Relaxed structures: Mo(110) on N-ended TaN(10−12) (tungsten carbide structure)

The metal film is strained to fit the substrate, and the learned potential PET-MAD placed it. DFT then relaxed the substrate's upper half and the film's two nearest planes, with the rest of the film rigid.

The substrate's slab alone (35 N and 35 Ta atoms), relaxed in r2SCAN+rVV10:
70
Lattice="2.5851 7.8549 0 -9.1585 5.2366 0 0 0 27.335" pbc="T T F"
Ta -1.208 2.67 5.5
Ta -9.052 5.289 5.5
Ta -2.522 5.289 5.5
Ta -3.837 7.907 5.5
Ta -5.152 10.525 5.5
N -7.089 4.637 6.297
N -0.56 4.637 6.297
N -8.403 7.255 6.297
N -1.874 7.255 6.297
N -3.189 9.873 6.297
Ta -3.806 3.007 6.587
Ta -5.12 5.625 6.587
Ta 1.409 5.625 6.587
Ta -6.435 8.243 6.587
Ta 0.094 8.243 6.587
N -1.846 2.351 7.479
N -3.16 4.969 7.479
N -4.475 7.588 7.479
N 2.054 7.588 7.479
N -5.79 10.206 7.479
Ta 0.098 3.328 7.897
Ta -7.745 5.946 7.897
Ta -1.216 5.946 7.897
Ta -2.531 8.565 7.897
Ta -3.846 11.183 7.897
N -4.482 2.667 8.696
N -5.796 5.286 8.696
N 0.733 5.286 8.696
N -7.111 7.904 8.696
N -0.582 7.904 8.696
Ta -1.226 1.024 9.161
Ta -2.541 3.642 9.161
Ta -3.855 6.26 9.161
Ta -5.17 8.879 9.161
Ta -6.485 11.497 9.161
N -0.6 2.977 10.014
N -8.444 5.595 10.014
N -1.915 5.595 10.014
N -3.23 8.213 10.014
N -4.545 10.831 10.014
Ta -5.186 3.953 10.377
Ta -6.5 6.571 10.377
Ta 0.029 6.571 10.377
Ta -7.815 9.19 10.377
Ta -1.286 9.19 10.377
N -3.246 3.288 11.142
N -4.561 5.906 11.142
N -5.875 8.524 11.142
N 0.654 8.524 11.142
N -7.19 11.143 11.142
Ta 0.067 1.673 11.766
Ta -1.248 4.292 11.766
Ta -2.562 6.91 11.766
Ta -3.877 9.528 11.766
Ta -5.192 12.147 11.766
N -5.853 3.618 12.373
N 0.676 3.618 12.373
N -7.168 6.236 12.373
N -0.639 6.236 12.373
N -1.953 8.854 12.373
Ta -2.671 1.938 12.884
Ta -3.985 4.557 12.884
Ta -5.3 7.175 12.884
Ta 1.229 7.175 12.884
Ta -6.615 9.793 12.884
N -1.145 1.065 13.646
N -2.46 3.683 13.646
N -3.774 6.302 13.646
N -5.089 8.92 13.646
N -6.404 11.538 13.646

The strained film alone (48 Mo atoms), relaxed in r2SCAN+rVV10:
48
Lattice="2.5851 7.8549 0 -9.1585 5.2366 0 0 0 27.335" pbc="T T F"
Mo -2.508 2.622 15.789
Mo 0.212 2.622 15.789
Mo -7.087 5.24 15.789
Mo -4.367 5.24 15.789
Mo -1.646 5.24 15.789
Mo 1.074 5.24 15.789
Mo -6.226 7.858 15.789
Mo -3.505 7.858 15.789
Mo -0.785 7.858 15.789
Mo 1.936 7.858 15.789
Mo -5.364 10.477 15.789
Mo -2.643 10.477 15.789
Mo -1.582 1.313 17.906
Mo -6.161 3.931 17.906
Mo -3.441 3.931 17.906
Mo -0.721 3.931 17.906
Mo -8.02 6.55 17.906
Mo -5.3 6.55 17.906
Mo -2.579 6.55 17.906
Mo 0.141 6.55 17.906
Mo -7.159 9.168 17.906
Mo -4.438 9.168 17.906
Mo -1.718 9.168 17.906
Mo -6.297 11.786 17.906
Mo -2.512 2.621 20.136
Mo 0.209 2.621 20.136
Mo -7.091 5.239 20.136
Mo -4.37 5.239 20.136
Mo -1.65 5.239 20.136
Mo 1.071 5.239 20.136
Mo -6.229 7.858 20.136
Mo -3.509 7.858 20.136
Mo -0.788 7.858 20.136
Mo 1.932 7.858 20.136
Mo -5.367 10.476 20.136
Mo -2.647 10.476 20.136
Mo -1.582 1.312 22.359
Mo -6.161 3.93 22.359
Mo -3.441 3.93 22.359
Mo -0.721 3.93 22.359
Mo -8.02 6.548 22.359
Mo -5.3 6.548 22.359
Mo -2.579 6.548 22.359
Mo 0.141 6.548 22.359
Mo -7.159 9.167 22.359
Mo -4.438 9.167 22.359
Mo -1.718 9.167 22.359
Mo -6.297 11.785 22.359
